Relaxed structures: Pnma Mg2SiO4(100) on I41/amd HfSiO4(110)

2 cells of Mg2SiO4(100) on 2 of HfSiO4(110), with [010] along [001]; the film is strained by +0.4% and −2.2% in the plane and +0.8% along its normal. The learned potential PET-MAD placed the film on the substrate, for up to three pairs of terminations. DFT then relaxed up to 6 Å on each side of the interface, with the rest of the substrate held and the rest of the film rigid, and the same atoms of each slab alone.

The strained slab of Pnma Mg2SiO4(100) alone (32 Mg, 64 O and 16 Si atoms), relaxed in r2SCAN+rVV10:
112
Lattice="3.2248 5.0152 0 -7.7998 5.0152 0 0 0 33.6" pbc="T T F"
Mg -0.306 5.492 7.261
Mg -4.206 7.999 7.261
O -1.939 1.408 7.44
O -0.493 3.657 7.44
O -5.839 3.915 7.439
O -4.393 6.164 7.44
Si -1.758 2.881 8.112
Si -5.658 5.388 8.112
O -3.091 3.737 8.268
O -6.99 6.245 8.268
O -1.379 6.181 8.65
O -5.279 8.689 8.65
Mg -0.888 0.606 9.135
Mg 0.672 3.033 9.134
Mg -4.788 3.114 9.135
Mg -3.228 5.541 9.134
O -1.19 2.515 9.646
O -5.089 5.023 9.646
O 0.575 4.925 10.056
O -3.325 7.432 10.056
Si -0.771 5.79 10.161
Si -4.671 8.297 10.161
O -2.056 5.069 10.845
O -0.647 7.257 10.845
O -5.956 7.577 10.845
O -4.547 9.765 10.846
Mg -2.104 3.103 11.397
Mg -6.004 5.611 11.397
Mg 1.435 4.375 11.983
Mg -2.465 6.882 11.983
O -1.708 1.306 12.583
O -0.308 3.502 12.586
O -5.607 3.813 12.583
O -4.208 6.01 12.586
Si -0.424 2.029 13.289
O -2.982 3.663 13.311
Si -4.324 4.537 13.289
O -6.882 6.171 13.311
O 2.33 3.793 13.703
O -1.57 6.3 13.703
Mg -1.279 4.349 14.25
Mg -5.179 6.856 14.25
Mg 0.333 6.856 14.251
Mg -3.567 9.364 14.251
O -0.991 2.397 14.799
O -4.89 4.905 14.799
Si 1.764 4.16 15.212
O 0.422 5.034 15.191
Si -2.136 6.668 15.212
O -3.478 7.541 15.191
O 1.648 2.688 15.917
O 3.048 4.884 15.918
O -2.252 5.196 15.917
O -0.852 7.391 15.918
Mg -0.096 1.818 16.529
Mg -3.996 4.325 16.529
Mg -0.435 5.579 17.071
Mg -4.335 8.086 17.071
O -1.918 1.436 17.683
O -0.515 3.631 17.682
O -5.817 3.943 17.683
O -4.415 6.138 17.682
O 0.758 1.274 18.408
Si -1.8 2.908 18.387
O -3.142 3.781 18.408
Si -5.699 5.415 18.387
O -1.33 6.159 18.8
O -5.23 8.667 18.8
Mg 0.668 3.096 19.349
Mg -3.232 5.604 19.349
Mg 2.281 5.603 19.349
Mg -1.619 8.111 19.349
O -1.234 2.54 19.896
O -5.134 5.047 19.896
O 0.578 4.917 20.289
Si -0.764 5.791 20.31
O -3.322 7.425 20.289
Si -4.664 8.299 20.31
O -2.048 5.068 21.016
O -0.647 7.264 21.014
O -5.948 7.576 21.016
O -4.547 9.771 21.014
Mg -2.13 3.121 21.621
Mg -6.029 5.629 21.621
Mg 1.455 4.358 22.202
Mg -2.445 6.866 22.202
O -1.716 1.308 22.749
O -0.311 3.494 22.747
O -5.616 3.816 22.749
O -4.211 6.001 22.747
Si -0.431 2.027 23.436
Si -4.331 4.535 23.436
O -2.985 3.67 23.535
O -6.885 6.178 23.535
O 2.369 3.772 23.943
O -1.531 6.279 23.943
Mg -1.231 4.367 24.458
Mg 0.333 6.801 24.46
Mg -5.13 6.875 24.458
Mg -3.567 9.308 24.46
O -1.039 2.418 24.945
O -4.939 4.926 24.945
O 0.467 4.994 25.319
O -3.433 7.502 25.319
Si 1.799 4.138 25.477
Si -2.101 6.646 25.477
O 1.615 2.665 26.144
O 3.063 4.918 26.143
O -2.285 5.173 26.144
O -0.837 7.425 26.143
Mg 0.02 1.738 26.359
Mg -3.88 4.246 26.359
